Relaxed structures from a DFT study of Si on W's site at the 1/2⟨111⟩ edge dislocation in W (Im-3m)

They can include metastable forms and reference structures, such as a clean host or a free molecule. Learned potentials proposed many of the starting structures, and made any amorphous part.

The defect in the dipole's cell (SiW608), relaxed in PBEsol with the first 428 atoms held:
609
Lattice="39.8148 0 0 0.4843 31.2347 -2.5757 0 0 7.7272" pbc="T T T"
W 19.298 15.622 -1.289
W 0.711 15.689 -1.291
W 3.355 15.82 -1.294
W 16.659 15.759 -1.286
W 6.01 15.929 -1.294
W 14.012 15.882 -1.284
W 8.679 15.984 -1.291
W 11.351 15.967 -1.287
W 3.272 20.339 -1.292
W 16.762 20.297 -1.286
W 5.967 20.417 -1.292
W 11.377 20.444 -1.288
W 14.076 20.389 -1.286
W 8.672 20.455 -1.29
W 3.152 24.807 -1.289
W 16.925 24.777 -1.291
W 5.909 24.88 -1.291
W 8.663 24.918 -1.29
W 11.415 24.911 -1.289
W 14.168 24.861 -1.289
W 19.92 29.047 -1.291
W 40.011 29.091 -1.287
W 3.028 29.21 -1.289
W 17.08 29.177 -1.29
W 5.849 29.31 -1.29
W 14.257 29.289 -1.29
W 8.653 29.368 -1.291
W 11.45 29.361 -1.29
W 5.374 9.097 -0.057
W 7.901 9.272 -0.063
W 0.574 0.068 -0.001
W 17.627 0.074 -0.002
W 3.426 0.197 -0.001
W 14.772 0.211 -0.003
W 6.273 0.311 -0.003
W 11.928 0.324 0
W 9.102 0.365 -0.002
W 26.237 4.12 -0.001
W 29.012 4.095 0
W 31.789 4.123 0.001
W 23.455 4.192 0
W 34.573 4.195 0
W 20.657 4.295 0.002
W 37.372 4.295 -0.003
W 0.37 4.408 -0.006
W 17.84 4.415 0.005
W 3.21 4.536 -0.01
W 14.991 4.553 0.006
W 6.105 4.687 -0.01
W 12.079 4.715 -0.001
W 9.093 4.819 0
W 23.569 8.638 -0.002
W 26.292 8.576 -0.002
W 29.019 8.553 -0.001
W 31.748 8.574 0.001
W 34.474 8.634 0.002
W 20.855 8.729 0.001
W 37.193 8.722 -0.002
W 18.154 8.838 0.008
W 39.901 8.827 -0.008
W 2.76 8.949 -0.023
W 15.489 8.968 0.026
W 10.375 9.293 0.041
W 37.052 13.234 0.002
W 21.007 13.252 -0.003
W 18.364 13.384 -0.001
W 39.701 13.363 0
W 2.523 13.502 -0.004
W 15.731 13.528 0.002
W 5.157 13.643 -0.005
W 7.801 13.742 -0.004
W 13.098 13.666 0.002
W 10.452 13.753 0
W 18.472 17.949 0.001
W 2.43 18.047 -0.005
W 5.097 18.148 -0.005
W 15.82 18.071 0.002
W 7.779 18.21 -0.003
W 10.468 18.217 0
W 13.151 18.166 0.002
W 18.644 22.481 -0.005
W 2.308 22.552 -0.002
W 5.031 22.632 -0.004
W 15.933 22.578 -0.001
W 7.758 22.681 -0.003
W 10.486 22.687 -0.001
W 13.212 22.651 0
W 18.875 26.91 -0.005
W 2.158 26.983 0
W 16.072 27.02 -0.002
W 4.952 27.076 -0.002
W 7.733 27.134 -0.003
W 10.508 27.145 -0.002
W 13.285 27.104 -0.001
W 21.919 31.124 0
W 36.119 31.087 -0.002
W 38.972 31.217 -0.001
W 12.895 9.13 0.063
W 7.845 6.914 1.249
W 25.276 1.925 1.288
W 28.078 1.872 1.288
W 30.875 1.887 1.288
W 22.458 2.027 1.288
W 33.685 1.962 1.288
W 36.509 2.071 1.286
W 19.623 2.152 1.289
W 39.346 2.193 1.285
W 2.385 2.325 1.284
W 16.77 2.29 1.288
W 13.895 2.44 1.286
W 5.261 2.468 1.286
W 8.141 2.579 1.282
W 11.014 2.568 1.288
W 28.098 6.325 1.287
W 30.85 6.332 1.288
W 22.591 6.436 1.289
W 25.346 6.362 1.287
W 33.605 6.383 1.288
W 19.829 6.534 1.292
W 36.365 6.465 1.286
W 17.058 6.646 1.3
W 39.13 6.564 1.281
W 2.091 6.674 1.271
W 4.908 6.789 1.259
W 14.248 6.765 1.31
W 11.331 6.902 1.325
W 25.418 10.831 1.284
W 28.12 10.79 1.286
W 30.826 10.796 1.288
W 33.528 10.847 1.29
W 22.728 10.913 1.284
W 36.219 10.936 1.29
W 20.054 11.022 1.287
W 38.894 11.047 1.287
W 17.401 11.149 1.293
W 1.731 11.175 1.279
W 4.355 11.326 1.27
W 14.775 11.3 1.302
W 6.958 11.479 1.267
W 9.565 11.543 1.288
W 12.173 11.461 1.306
W 20.178 15.576 1.285
W 1.592 15.734 1.284
W 17.539 15.714 1.289
W 14.896 15.844 1.292
W 4.239 15.86 1.281
W 12.24 15.945 1.29
W 6.899 15.955 1.283
W 9.57 15.986 1.287
W 1.483 20.271 1.284
W 17.653 20.261 1.288
W 4.169 20.369 1.283
W 6.868 20.435 1.285
W 12.278 20.431 1.289
W 14.973 20.361 1.29
W 9.574 20.457 1.287
W 1.309 24.746 1.289
W 17.845 24.745 1.283
W 4.072 24.835 1.286
W 15.086 24.836 1.286
W 6.828 24.898 1.285
W 9.58 24.921 1.286
W 12.332 24.899 1.287
W 20.871 29.001 1.285
W 1.141 29.131 1.288
W 18.025 29.135 1.285
W 3.97 29.246 1.286
W 6.786 29.336 1.285
W 12.383 29.343 1.285
W 15.196 29.255 1.286
W 9.586 29.374 1.285
W 3.644 8.994 2.544
W 6.228 9.16 2.504
W 8.746 9.3 2.54
W 18.579 0.028 2.575
W 1.525 0.112 2.575
W 4.377 0.238 2.574
W 15.724 0.166 2.573
W 7.218 0.338 2.571
W 12.874 0.291 2.574
W 10.042 0.362 2.574
W 27.163 4.106 2.575
W 29.937 4.099 2.576
W 32.716 4.143 2.576
W 24.384 4.164 2.575
W 35.505 4.226 2.575
W 21.591 4.258 2.577
W 38.308 4.331 2.572
W 1.313 4.449 2.568
W 18.781 4.373 2.579
W 15.946 4.505 2.583
W 4.167 4.583 2.566
W 7.089 4.737 2.574
W 13.058 4.661 2.581
W 10.076 4.81 2.566
W 24.476 8.614 2.573
W 27.2 8.563 2.574
W 29.928 8.555 2.576
W 32.656 8.59 2.577
W 21.758 8.696 2.575
W 35.381 8.661 2.577
W 19.052 8.8 2.581
W 38.098 8.755 2.572
W 0.982 8.865 2.564
W 16.375 8.921 2.593
W 13.754 9.07 2.625
W 11.222 9.255 2.642
W 21.891 13.211 2.572
W 19.244 13.339 2.574
W 37.936 13.276 2.577
W 0.766 13.408 2.574
W 16.608 13.479 2.577
W 3.401 13.55 2.571
W 13.976 13.623 2.578
W 6.037 13.683 2.571
W 11.336 13.732 2.577
W 8.685 13.758 2.573
W 19.353 17.905 2.576
W 0.66 17.966 2.572
W 16.705 18.033 2.577
W 3.317 18.084 2.57
W 14.043 18.138 2.578
W 5.99 18.174 2.571
W 8.675 18.219 2.573
W 11.364 18.205 2.576
W 16.838 22.548 2.574
W 3.215 22.581 2.572
W 14.12 22.63 2.576
W 5.939 22.653 2.572
W 8.667 22.688 2.573
W 11.395 22.68 2.575
W 19.814 26.871 2.57
W 40.102 26.911 2.577
W 3.09 27.016 2.574
W 17.005 26.986 2.572
W 5.88 27.1 2.573
W 8.658 27.144 2.573
W 11.433 27.137 2.574
W 14.212 27.08 2.574
W 22.871 31.078 2.576
W 37.07 31.13 2.574
W 20.015 31.216 2.575
W 3.022 6.712 3.841
W 5.87 6.835 3.829
W 5.223 11.382 3.842
W 7.826 11.514 3.846
W 26.212 1.9 3.864
W 29.01 1.869 3.864
W 31.81 1.906 3.864
W 23.399 1.989 3.863
W 34.625 1.996 3.863
W 20.57 2.109 3.864
W 37.454 2.111 3.861
W 0.48 2.236 3.86
W 17.724 2.243 3.864
W 3.342 2.372 3.86
W 14.856 2.39 3.862
W 6.223 2.512 3.862
W 11.973 2.532 3.86
W 9.099 2.584 3.859
W 26.263 6.345 3.862
W 29.015 6.322 3.863
W 31.768 6.345 3.864
W 23.51 6.408 3.863
W 34.524 6.407 3.863
W 20.75 6.499 3.866
W 37.286 6.497 3.86
W 0.238 6.599 3.854
W 17.984 6.607 3.872
W 15.193 6.724 3.884
W 8.96 6.919 3.85
W 12.319 6.864 3.899
W 26.318 10.813 3.861
W 29.022 10.786 3.862
W 31.728 10.808 3.864
W 23.624 10.882 3.859
W 34.427 10.874 3.866
W 20.943 10.983 3.861
W 37.113 10.971 3.865
W 18.283 11.105 3.866
W 39.78 11.088 3.86
W 2.609 11.222 3.852
W 15.648 11.246 3.874
W 13.041 11.413 3.883
W 10.437 11.53 3.874
W 39.646 15.643 3.862
W 18.419 15.668 3.863
W 2.473 15.778 3.858
W 15.778 15.802 3.867
W 5.124 15.897 3.857
W 13.127 15.916 3.867
W 7.788 15.974 3.86
W 10.46 15.981 3.864
W 18.542 20.222 3.863
W 2.377 20.306 3.859
W 15.868 20.331 3.865
W 5.068 20.395 3.859
W 7.77 20.447 3.861
W 13.178 20.412 3.865
W 10.476 20.453 3.863
W 18.767 24.71 3.857
W 2.231 24.778 3.863
W 16.005 24.808 3.861
W 4.99 24.859 3.861
W 7.746 24.911 3.861
W 10.498 24.919 3.862
W 13.25 24.882 3.862
W 39.063 29.049 3.864
W 18.971 29.092 3.86
W 2.086 29.171 3.863
W 16.137 29.217 3.861
W 4.91 29.28 3.861
W 13.319 29.319 3.861
W 7.72 29.356 3.861
W 10.518 29.371 3.861
W 16.676 0.12 5.149
W 5.325 0.277 5.149
W 13.822 0.253 5.149
W 8.161 0.356 5.148
W 36.438 4.259 5.149
W 39.246 4.369 5.146
W 2.259 4.491 5.142
W 5.133 4.634 5.141
W 11.078 4.768 5.137
W 25.384 8.593 5.149
W 39.001 8.79 5.146
W 1.873 8.905 5.135
W 4.513 9.043 5.108
W 7.064 9.223 5.073
W 22.777 13.173 5.147
W 20.125 13.295 5.148
W 1.645 13.455 5.149
W 4.278 13.598 5.146
W 6.918 13.717 5.147
W 1.544 18.008 5.147
W 4.206 18.118 5.146
W 6.884 18.195 5.147
W 17.742 22.515 5.148
W 4.122 22.608 5.147
W 6.848 22.669 5.148
W 17.939 26.949 5.147
W 6.806 27.119 5.148
W 9.583 27.148 5.149
W 15.141 27.052 5.149
W 39.438 0.025 5.15
W 2.475 0.155 5.151
W 10.984 0.347 5.151
W 25.311 4.14 5.151
W 28.088 4.098 5.151
W 30.863 4.108 5.152
W 22.524 4.224 5.152
W 33.644 4.167 5.151
W 19.72 4.334 5.154
W 16.896 4.459 5.158
W 14.028 4.606 5.156
W 8.095 4.783 5.159
W 28.11 8.556 5.15
W 30.838 8.562 5.152
W 33.565 8.611 5.153
W 22.663 8.666 5.15
W 36.287 8.69 5.151
W 19.952 8.763 5.154
W 17.263 8.878 5.163
W 14.616 9.017 5.187
W 12.057 9.2 5.225
W 9.556 9.3 5.156
W 38.819 13.319 5.152
W 17.486 13.431 5.151
W 14.854 13.577 5.154
W 12.218 13.703 5.154
W 9.568 13.762 5.15
W 17.589 17.992 5.153
W 14.932 18.106 5.154
W 9.572 18.221 5.15
W 12.259 18.189 5.153
W 1.403 22.52 5.151
W 15.027 22.606 5.151
W 9.577 22.69 5.15
W 12.304 22.668 5.151
W 1.223 26.947 5.152
W 4.022 27.047 5.15
W 12.358 27.123 5.15
W 23.822 31.034 5.152
W 20.968 31.17 5.151
W 38.021 31.173 5.15
W 27.145 1.883 6.44
W 29.943 1.875 6.44
W 32.746 1.932 6.439
W 24.338 1.955 6.439
W 35.567 2.032 6.438
W 21.515 2.067 6.44
W 18.675 2.197 6.44
W 38.399 2.151 6.436
W 1.431 2.28 6.436
W 15.814 2.339 6.439
W 4.301 2.42 6.437
W 12.933 2.49 6.436
W 7.182 2.55 6.436
W 10.057 2.582 6.439
W 27.181 6.332 6.438
W 29.933 6.325 6.439
W 24.428 6.383 6.439
W 32.686 6.362 6.44
W 35.444 6.435 6.438
W 21.671 6.467 6.441
W 38.208 6.53 6.435
W 1.163 6.636 6.426
W 18.907 6.569 6.446
W 3.961 6.749 6.413
W 6.849 6.882 6.393
W 27.219 10.799 6.437
W 29.924 10.788 6.439
W 32.629 10.825 6.441
W 21.835 10.947 6.436
W 24.52 10.855 6.435
W 35.324 10.903 6.442
W 38.005 11.008 6.439
W 0.849 11.131 6.433
W 19.167 11.063 6.44
W 16.523 11.196 6.447
W 3.483 11.273 6.424
W 6.089 11.435 6.417
W 8.694 11.537 6.429
W 16.128 6.685 6.456
W 13.293 6.811 6.466
W 10.273 6.922 6.451
W 13.906 11.357 6.457
W 11.304 11.501 6.455
W 29.91 19.699 -1.282
W 27.305 19.757 -1.315
W 32.518 19.797 -1.262
W 24.706 19.902 -1.311
W 35.117 19.967 -1.272
W 22.085 20.055 -1.3
W 37.747 20.112 -1.282
W 0.591 20.234 -1.29
W 19.434 20.183 -1.291
W 28.274 24.31 -1.316
W 31.71 24.34 -1.251
W 25.298 24.439 -1.316
W 34.615 24.488 -1.263
W 22.47 24.559 -1.308
W 37.424 24.606 -1.275
W 0.385 24.713 -1.285
W 19.69 24.673 -1.296
W 28.535 28.655 -1.289
W 31.398 28.676 -1.284
W 25.66 28.759 -1.285
W 34.279 28.811 -1.289
W 22.779 28.906 -1.289
W 37.156 28.959 -1.287
W 26.576 22.057 -0.088
W 29.024 13.023 -0.001
W 31.712 13.048 0.001
W 23.665 13.14 -0.004
W 26.337 13.058 -0.004
W 34.39 13.122 0.003
W 29.029 17.483 -0.003
W 31.68 17.525 0.005
W 26.389 17.556 -0.006
W 34.319 17.643 0.005
W 23.751 17.678 -0.006
W 21.116 17.818 -0.002
W 36.952 17.787 0.002
W 39.593 17.923 -0.002
W 29.074 21.94 -0.01
W 24.004 22.236 -0.036
W 34.083 22.194 0.047
W 36.719 22.338 0.021
W 21.345 22.368 -0.016
W 39.41 22.453 0.003
W 30.47 26.423 0.003
W 27.507 26.475 0.01
W 24.564 26.642 -0.005
W 33.438 26.595 0.005
W 36.324 26.747 0.007
W 21.698 26.785 -0.009
W 39.16 26.872 0.003
W 27.611 30.896 -0.001
W 30.434 30.881 0.001
W 24.771 30.993 0.001
W 33.265 30.959 0.002
W 31.539 21.999 0.094
W 25.471 15.335 1.283
W 28.136 15.265 1.284
W 30.808 15.269 1.289
W 33.472 15.346 1.291
W 22.821 15.448 1.283
W 36.124 15.464 1.291
W 38.766 15.598 1.287
W 28.184 19.728 1.273
W 30.778 19.727 1.308
W 25.576 19.849 1.264
W 33.377 19.858 1.313
W 22.964 20.009 1.273
W 35.988 20.022 1.301
W 20.319 20.141 1.283
W 38.631 20.155 1.291
W 29.475 24.247 1.335
W 26.279 24.388 1.251
W 32.699 24.395 1.319
W 23.404 24.521 1.265
W 35.56 24.528 1.31
W 20.614 24.636 1.276
W 38.353 24.644 1.297
W 29.49 28.646 1.289
W 26.619 28.716 1.289
W 32.357 28.714 1.29
W 23.736 28.858 1.287
W 35.242 28.863 1.288
W 38.11 29.004 1.289
W 27.46 22.028 2.488
W 24.889 22.187 2.523
W 27.231 13.041 2.573
W 29.92 13.025 2.575
W 24.554 13.109 2.571
W 32.606 13.069 2.578
W 35.279 13.158 2.579
W 27.264 17.516 2.57
W 29.915 17.482 2.576
W 24.627 17.634 2.569
W 32.563 17.555 2.581
W 35.197 17.692 2.58
W 21.994 17.772 2.572
W 37.831 17.834 2.576
Si 29.896 21.887 2.625
W 34.939 22.246 2.612
W 22.238 22.327 2.555
W 19.551 22.443 2.568
W 37.612 22.378 2.587
W 0.495 22.487 2.578
W 28.496 26.432 2.588
W 31.467 26.473 2.576
W 25.529 26.591 2.567
W 34.405 26.647 2.582
W 22.647 26.741 2.566
W 37.274 26.791 2.582
W 28.553 30.88 2.575
W 31.374 30.898 2.579
W 25.72 30.954 2.576
W 34.213 30.997 2.576
W 32.341 22.086 2.655
W 26.443 19.804 3.834
W 23.838 19.96 3.843
W 27.229 24.356 3.831
W 24.343 24.481 3.835
W 21.538 24.598 3.849
W 26.359 15.308 3.859
W 29.026 15.259 3.863
W 31.698 15.287 3.866
W 23.703 15.407 3.858
W 34.358 15.381 3.868
W 21.06 15.534 3.86
W 37.005 15.508 3.866
W 29.041 19.703 3.85
W 31.634 19.767 3.877
W 34.245 19.912 3.883
W 21.203 20.099 3.855
W 36.864 20.069 3.871
W 39.519 20.195 3.864
W 30.651 24.254 3.865
W 33.659 24.441 3.892
W 36.493 24.567 3.879
W 39.277 24.679 3.87
W 27.578 28.676 3.863
W 30.444 28.653 3.87
W 24.696 28.809 3.864
W 33.319 28.761 3.865
W 36.2 28.911 3.864
W 21.823 28.955 3.861
W 28.127 13.03 5.149
W 25.444 13.079 5.147
W 28.149 17.499 5.146
W 25.507 17.592 5.144
W 22.873 17.726 5.145
W 28.267 21.961 5.063
W 25.738 22.133 5.084
W 23.127 22.283 5.12
W 20.448 22.406 5.142
W 23.6 26.695 5.143
W 20.754 26.829 5.144
W 30.816 13.033 5.152
W 33.499 13.094 5.154
W 36.166 13.195 5.154
W 30.8 17.497 5.155
W 33.437 17.603 5.154
W 36.074 17.739 5.154
W 20.236 17.862 5.15
W 38.71 17.879 5.15
W 30.723 21.943 5.217
W 33.229 22.13 5.218
W 35.833 22.293 5.174
W 38.508 22.417 5.16
W 29.482 26.403 5.151
W 26.501 26.542 5.153
W 32.448 26.526 5.153
W 35.367 26.698 5.158
W 38.219 26.833 5.155
W 26.666 30.922 5.151
W 29.491 30.874 5.153
W 32.317 30.924 5.154
W 35.164 31.04 5.151
W 27.245 15.28 6.436
W 29.918 15.263 6.439
W 32.588 15.311 6.442
W 24.586 15.37 6.433
W 35.241 15.422 6.443
W 21.939 15.489 6.435
W 37.886 15.553 6.44
